Relaxed structures: Fd-3m LaNi2(100) on Pnma Ni2Si(100)

2 cells of LaNi2(100) on 2 of Ni2Si(100), with [010] along [001]; the film is strained by +1.6% and −3.9% in the plane and +1.9% along its normal. The learned potential PET-MAD placed the film on the substrate, for up to three pairs of terminations. DFT then relaxed up to 6 Å on each side of the interface, with the rest of the substrate held and the rest of the film rigid, and the same atoms of each slab alone.

The interface (14 La, 68 Ni and 20 Si atoms), relaxed in r2SCAN+rVV10:
102
Lattice="0 6.9961 0 -7.396 0 0 0 0 38.4" pbc="T T F"
Ni -6.471 4.843 6.796
Ni -2.773 4.843 6.796
Ni -6.47 0.346 7.415
Ni -2.772 0.346 7.415
Si -6.469 2.627 7.449
Si -2.771 2.627 7.449
Si -4.62 6.073 7.5
Si -0.922 6.073 7.5
Ni -4.621 3.864 8.106
Ni -0.923 3.864 8.106
Ni -4.621 1.465 8.573
Ni -0.923 1.465 8.573
Ni -6.469 5.466 9.097
Ni -2.771 5.466 9.097
Ni -6.471 3.023 9.739
Ni -2.773 3.023 9.739
Si -6.469 0.732 9.776
Si -2.771 0.732 9.776
Si -4.621 4.254 10.339
Si -0.923 4.254 10.339
Ni -4.621 6.543 10.425
Ni -0.923 6.543 10.425
Ni -4.624 1.973 11.07
Ni -0.926 1.973 11.07
Ni -6.472 4.97 11.512
Ni -2.774 4.97 11.512
Ni -6.471 0.418 12.091
Ni -2.773 0.418 12.091
Si -6.471 2.7 12.278
Si -2.773 2.7 12.278
Si -4.622 6.198 12.681
Si -0.924 6.198 12.681
Ni -4.622 3.917 12.867
Ni -0.924 3.917 12.867
Ni -4.63 1.431 13.518
Ni -0.921 1.425 13.502
Ni -2.762 5.533 13.939
Ni -6.487 5.559 13.957
Ni -6.466 3.083 14.477
Ni -2.788 3.067 14.556
Si -2.771 0.791 14.715
Si -6.482 0.802 14.808
Si -4.658 4.245 15.202
Si -0.9 4.27 15.176
Ni -4.628 6.54 15.293
Ni -0.928 6.545 15.372
Ni -0.828 2.077 15.883
Ni -4.749 2.035 15.976
Ni -2.781 4.921 16.381
Ni -6.477 4.923 16.471
Ni -2.807 0.358 16.893
Ni -6.477 0.365 17.048
Si -2.792 2.611 17.121
Si -4.563 6.129 17.543
Ni -4.57 3.844 17.727
Ni -0.983 3.862 17.7
Si -1.038 6.107 17.663
Si -6.473 2.615 17.756
Ni -1.04 1.378 18.134
Ni -4.558 1.282 18.387
Ni -3.022 5.298 19.084
Ni -6.781 1.441 19.781
Ni -1.41 6.771 19.847
Ni -5.189 3.118 19.869
La -6.283 5.598 19.871
La -2.338 2.537 20.161
Ni -3.3 6.693 21.331
Ni -5.023 1.325 21.435
Ni -6.979 3.177 21.536
Ni -1.378 4.936 21.49
La -4.185 4.252 22.142
La -0.442 0.563 22.294
Ni -3.213 1.448 23.197
Ni -1.43 3.18 23.247
Ni -5.098 6.673 23.243
Ni -6.929 4.939 23.258
La -5.902 2.344 24.081
La -2.31 5.794 24.134
Ni -1.354 1.429 25.073
Ni -3.203 3.178 25.073
Ni -5.052 4.927 25.073
Ni -6.901 6.676 25.073
La -4.127 0.554 25.999
La -0.429 4.052 25.999
Ni -6.884 1.4 26.928
Ni -5.027 3.16 26.922
Ni -3.186 4.898 26.928
Ni -1.329 6.658 26.922
La -2.207 2.233 27.808
La -5.905 5.731 27.808
Ni -6.877 3.143 28.746
Ni -3.179 6.641 28.746
Ni -5.091 1.457 28.794
Ni -1.393 4.955 28.794
La -0.364 0.458 29.743
La -4.062 3.956 29.743
Ni -3.243 1.427 30.491
Ni -1.348 3.176 30.494
Ni -6.941 4.925 30.491
Ni -5.046 6.674 30.494
La -6.539 2.831 31.741
La -2.841 6.329 31.741

The strained slab of Fd-3m LaNi2(100) alone (14 La and 28 Ni atoms), relaxed in r2SCAN+rVV10:
42
Lattice="0 6.9961 0 -7.396 0 0 0 0 25.6" pbc="T T F"
Ni -6.909 1.423 6.844
La -2.289 2.363 6.809
Ni -5.142 3.213 6.841
Ni -3.206 4.924 6.839
La -6.104 5.757 6.807
Ni -1.442 6.713 6.843
Ni -5.046 1.383 8.391
Ni -7.003 3.245 8.405
Ni -1.349 4.885 8.398
Ni -3.305 6.749 8.396
La -0.488 0.579 9.225
La -4.185 4.08 9.214
Ni -3.251 1.447 10.187
Ni -1.417 3.188 10.19
Ni -6.944 4.947 10.19
Ni -5.11 6.688 10.186
La -6.011 2.306 11.103
La -2.323 5.806 11.104
Ni -1.392 1.438 12.043
Ni -3.241 3.188 12.043
Ni -5.09 4.936 12.043
Ni -6.939 6.686 12.043
La -4.165 0.564 12.97
La -0.468 4.062 12.97
Ni -6.922 1.41 13.898
Ni -5.066 3.17 13.893
Ni -3.224 4.908 13.898
Ni -1.368 6.668 13.893
La -2.246 2.243 14.779
La -5.944 5.741 14.779
Ni -6.915 3.153 15.716
Ni -3.217 6.651 15.716
Ni -5.129 1.467 15.765
Ni -1.431 4.965 15.765
La -0.402 0.468 16.714
La -4.1 3.966 16.714
Ni -3.281 1.437 17.462
Ni -1.386 3.186 17.465
Ni -6.979 4.935 17.462
Ni -5.084 6.684 17.465
La -6.578 2.841 18.711
La -2.88 6.339 18.711

The interface (14 La, 68 Ni and 20 Si atoms), relaxed in r2SCAN+rVV10:
102
Lattice="0 6.9961 0 -7.396 0 0 0 0 38.4" pbc="T T F"
Ni -4.62 1.722 6.791
Ni -0.922 1.722 6.791
Ni -6.47 4.984 7.076
Ni -2.772 4.984 7.076
Si -6.47 2.739 7.628
Si -2.772 2.739 7.628
Si -4.62 6.193 7.722
Si -0.922 6.193 7.722
Ni -6.47 0.436 7.84
Ni -2.772 0.436 7.84
Ni -4.62 3.917 8.332
Ni -0.922 3.917 8.332
Ni -4.621 1.501 9.108
Ni -0.923 1.501 9.108
Ni -6.469 5.511 9.432
Ni -2.771 5.511 9.432
Ni -6.471 3.04 9.994
Ni -2.772 3.04 9.994
Si -6.47 0.74 10.219
Si -2.772 0.74 10.219
Si -4.621 4.264 10.6
Si -0.923 4.264 10.6
Ni -4.621 6.542 10.853
Ni -0.923 6.542 10.853
Ni -4.624 2.028 11.476
Ni -0.926 2.028 11.476
Ni -6.471 4.943 11.862
Ni -2.773 4.943 11.862
Ni -6.471 0.418 12.492
Ni -2.773 0.418 12.492
Si -6.471 2.7 12.678
Si -2.773 2.7 12.678
Si -4.626 6.184 13.073
Si -0.923 6.18 13.088
Ni -4.624 3.905 13.303
Ni -0.923 3.912 13.319
Ni -4.637 1.421 13.907
Ni -0.909 1.423 13.897
Ni -6.442 5.537 14.321
Ni -2.81 5.522 14.316
Ni -6.469 3.065 14.957
Ni -2.768 3.074 14.956
Si -2.79 0.777 15.113
Si -6.446 0.761 15.214
Si -0.922 4.242 15.632
Si -4.633 4.288 15.579
Ni -0.934 6.532 15.631
Ni -4.61 6.546 15.807
Ni -4.639 2.029 16.342
Ni -0.861 1.961 16.324
Ni -6.536 5.068 16.808
Ni -2.749 5.094 16.817
Ni -2.796 0.557 17.356
Si -2.675 2.85 17.405
Ni -6.343 0.468 17.509
Si -6.549 2.749 17.636
Ni -4.646 3.897 17.928
Si -0.933 6.38 17.901
Si -4.509 6.219 18.145
Ni -0.954 4.022 18.293
Ni -0.939 1.534 18.856
Ni -2.501 6.217 19.513
Ni -6.37 2.922 19.824
La -3.765 1.871 19.95
Ni -4.249 4.79 20.014
La -6.811 5.661 20.294
Ni -0.663 3.047 21.439
Ni -2.325 4.74 21.503
Ni -4.203 6.557 21.639
Ni -6.024 1.31 21.65
La -1.472 0.566 21.98
La -5.052 3.844 22.474
Ni -2.362 2.997 23.309
Ni -0.477 4.788 23.268
Ni -6.085 6.503 23.339
Ni -4.169 1.265 23.373
La -7.059 2.081 24.203
La -3.113 5.718 24.16
Ni -2.328 1.264 25.162
Ni -4.177 3.013 25.162
Ni -6.026 4.763 25.162
Ni -0.479 6.511 25.162
La -5.102 0.39 26.089
La -1.404 3.888 26.089
Ni -0.462 1.236 27.017
Ni -6.002 2.996 27.012
Ni -4.16 4.734 27.017
Ni -2.304 6.494 27.012
La -3.182 2.069 27.898
La -6.88 5.567 27.898
Ni -0.455 2.979 28.835
Ni -4.153 6.477 28.835
Ni -6.065 1.293 28.884
Ni -2.367 4.791 28.884
La -1.338 0.294 29.833
La -5.036 3.792 29.833
Ni -4.218 1.263 30.581
Ni -2.322 3.012 30.584
Ni -0.52 4.761 30.581
Ni -6.02 6.51 30.584
La -0.118 2.667 31.83
La -3.816 6.165 31.83

The interface (14 La, 68 Ni and 20 Si atoms), relaxed in r2SCAN+rVV10:
102
Lattice="0 6.9961 0 -7.396 0 0 0 0 38.4" pbc="T T F"
Ni -6.472 0.457 6.974
Ni -2.774 0.457 6.974
Si -6.471 2.733 7.058
Si -2.773 2.733 7.058
Si -4.623 6.284 7.438
Si -0.925 6.284 7.438
Ni -4.623 3.982 7.568
Ni -0.925 3.982 7.568
Ni -4.623 1.614 8.13
Ni -0.925 1.614 8.13
Ni -6.471 5.438 8.531
Ni -2.773 5.438 8.531
Si -6.47 0.747 9.291
Si -2.772 0.747 9.291
Ni -6.471 3.05 9.33
Ni -2.773 3.05 9.33
Si -4.621 4.261 9.837
Si -0.923 4.261 9.837
Ni -4.622 6.555 9.916
Ni -0.924 6.555 9.916
Ni -4.623 1.965 10.624
Ni -0.925 1.965 10.624
Ni -6.472 4.97 11.028
Ni -2.774 4.97 11.028
Ni -6.472 0.415 11.601
Ni -2.774 0.415 11.601
Si -6.471 2.7 11.807
Si -2.773 2.7 11.807
Si -4.622 6.198 12.21
Si -0.924 6.198 12.21
Ni -4.622 3.917 12.397
Ni -0.924 3.917 12.397
Ni -4.623 1.406 13.064
Ni -0.922 1.401 13.065
Ni -6.481 5.585 13.48
Ni -2.768 5.591 13.463
Ni -6.474 3.072 14.023
Ni -2.776 3.075 14.018
Si -6.48 0.821 14.381
Si -2.77 0.824 14.378
Si -4.639 4.252 14.709
Si -0.916 4.253 14.689
Ni -4.625 6.552 14.889
Ni -0.927 6.541 14.952
Ni -0.939 2.041 15.495
Ni -4.628 2.067 15.491
Ni -2.788 4.92 15.839
Ni -6.464 4.967 15.917
Ni -6.476 0.418 16.599
Ni -2.784 0.369 16.589
Ni -0.915 3.896 17.095
Si -6.499 2.619 17.213
Si -2.773 2.65 17.17
Ni -4.634 3.932 17.209
Si -4.628 6.19 17.168
Si -0.888 6.161 17.266
Ni -0.992 1.395 17.901
Ni -4.617 1.465 17.862
Ni -2.744 5.232 18.222
Ni -6.371 5.434 18.432
Ni -5.64 3.186 19.32
Ni -6.476 0.835 19.363
Ni -3.39 3.313 19.389
Ni -0.948 6.415 19.544
La -0.636 3.416 19.924
La -3.65 0.131 19.96
Ni -6.495 6.046 21.099
Ni -4.743 4.447 21.203
Ni -0.99 0.924 21.372
Ni -2.795 2.581 21.521
La -5.669 1.867 21.891
La -2.019 5.292 22.073
Ni -6.562 4.398 23.02
Ni -4.679 6.176 23.028
Ni -2.831 0.843 23.148
Ni -0.945 2.655 23.148
La -7.37 6.978 23.901
La -3.808 3.486 23.971
Ni -4.658 0.873 24.91
Ni -6.507 2.622 24.91
Ni -0.96 4.371 24.91
Ni -2.809 6.12 24.91
La -1.884 1.747 25.837
La -5.582 5.245 25.837
Ni -6.482 0.855 26.76
Ni -4.641 2.593 26.765
Ni -2.784 4.353 26.76
Ni -0.943 6.091 26.765
La -7.36 3.426 27.646
La -3.662 6.924 27.646
Ni -0.936 0.838 28.583
Ni -2.848 2.65 28.631
Ni -4.634 4.337 28.583
Ni -6.546 6.148 28.631
La -5.517 1.651 29.581
La -1.819 5.149 29.581
Ni -2.803 0.871 30.331
Ni -1 2.62 30.329
Ni -6.501 4.369 30.331
Ni -4.698 6.118 30.329
La -0.598 0.526 31.578
La -4.296 4.024 31.578
